Relaxed structures: P-31m InSiTe3(0001) on P-3m1 TiS2(0001)

1 cell of InSiTe3(0001) on 4 of TiS2(0001), with [2-1-10] along [11-20]; the film is strained by −3.6% and −3.6% in the plane and +3.0% along its normal. The learned potential PET-MAD placed the film on the substrate, for up to three pairs of terminations. DFT then relaxed up to 6 Å on each side of the interface, with the rest of the substrate held and the rest of the film rigid, and the same atoms of each slab alone.

The interface (8 In, 32 S, 8 Si, 24 Te and 16 Ti atoms), relaxed in r2SCAN+rVV10:
88
Lattice="6.8243 0 0 -3.4122 5.9101 0 0 0 64" pbc="T T F"
S 1.704 0.979 7.342
S 5.116 0.979 7.342
S -0.002 3.934 7.342
S 3.41 3.934 7.342
Ti 1.701 2.942 8.753
Ti 5.113 2.942 8.753
Ti -0.005 5.897 8.753
Ti 3.407 5.897 8.753
S -0.002 1.965 10.158
S 3.411 1.965 10.158
S -1.708 4.92 10.158
S 1.704 4.92 10.158
S 1.706 0.985 13.068
S 5.118 0.985 13.068
S 0 3.94 13.068
S 3.412 3.94 13.068
Ti 0 0 14.475
Ti 3.412 0 14.475
Ti -1.706 2.955 14.475
Ti 1.706 2.955 14.475
S 0 1.97 15.881
S 3.412 1.97 15.881
S -1.706 4.925 15.881
S 1.706 4.925 15.881
S 1.706 0.985 18.792
S 5.118 0.985 18.792
S 0 3.94 18.792
S 3.412 3.94 18.792
Ti 0 0 20.198
Ti 3.412 0 20.198
Ti -1.706 2.955 20.198
Ti 1.706 2.955 20.198
S 0 1.97 21.605
S 3.412 1.97 21.605
S -1.706 4.925 21.605
S 1.706 4.925 21.605
S 1.713 0.989 24.507
S 5.121 0.99 24.508
S 0.007 3.945 24.511
S 3.421 3.943 24.506
Ti 0.009 0 25.909
Ti 3.416 0.008 25.903
Ti -1.705 2.955 25.91
Ti 1.711 2.963 25.908
S 0.015 1.973 27.305
S 3.42 1.975 27.329
S -1.708 4.925 27.322
S 1.705 4.936 27.316
Te 2.671 0.121 30.651
Te -0.891 2.144 30.668
Te 2.561 3.962 30.654
Si 0.312 0.105 31.425
In 3.719 2.075 32.617
In 0.311 4.051 32.582
Si 0.312 0.106 33.741
Te 4.79 0.097 34.547
Te 1.476 2.145 34.544
Te -1.918 3.991 34.548
Te 2.663 0.107 38.002
Te -0.855 2.139 38.004
Te 2.557 3.981 38.003
Si 0.318 0.105 38.805
In 3.732 2.076 39.959
In 0.318 4.048 39.958
Si 0.318 0.107 41.114
Te 4.796 0.105 41.915
Te 1.494 2.139 41.912
Te -1.922 3.986 41.917
Te 2.663 0.107 45.425
Te -0.855 2.139 45.427
Te 2.557 3.981 45.426
Si 0.318 0.105 46.228
In 3.732 2.076 47.382
In 0.318 4.048 47.38
Si 0.318 0.107 48.537
Te 4.796 0.105 49.338
Te 1.494 2.139 49.335
Te -1.922 3.986 49.34
Te 2.663 0.107 52.848
Te -0.855 2.139 52.85
Te 2.557 3.981 52.849
Si 0.317 0.105 53.65
In 3.733 2.077 54.795
In 0.32 4.048 54.795
Si 0.317 0.099 55.948
Te 4.79 0.101 56.746
Te 1.493 2.134 56.742
Te -1.921 3.974 56.748

The strained slab of P-31m InSiTe3(0001) alone (8 In, 8 Si and 24 Te atoms), relaxed in r2SCAN+rVV10:
40
Lattice="6.8243 0 0 -3.4122 5.9101 0 0 0 40.32" pbc="T T F"
Te 2.668 0.106 7.129
Te -0.855 2.14 7.128
Te 2.557 3.982 7.128
Si 0.318 0.106 7.92
In 3.732 2.075 9.063
In 0.319 4.045 9.063
Si 0.32 0.106 10.23
Te 4.79 0.105 11.01
Te 1.496 2.143 11.01
Te -1.916 3.977 11.01
Te 2.671 0.109 14.432
Te -0.847 2.141 14.433
Te 2.565 3.983 14.433
Si 0.325 0.107 15.235
In 3.74 2.078 16.389
In 0.326 4.05 16.387
Si 0.326 0.109 17.544
Te 4.804 0.107 18.345
Te 1.502 2.141 18.342
Te -1.914 3.988 18.346
Te 2.671 0.109 21.855
Te -0.847 2.141 21.857
Te 2.565 3.983 21.856
Si 0.325 0.107 22.658
In 3.74 2.078 23.812
In 0.326 4.05 23.81
Si 0.326 0.109 24.967
Te 4.804 0.107 25.768
Te 1.502 2.141 25.765
Te -1.914 3.988 25.77
Te 2.671 0.109 29.278
Te -0.847 2.141 29.279
Te 2.565 3.983 29.279
Si 0.325 0.107 30.08
In 3.741 2.079 31.225
In 0.328 4.05 31.225
Si 0.325 0.101 32.377
Te 4.798 0.103 33.176
Te 1.501 2.136 33.172
Te -1.913 3.976 33.178
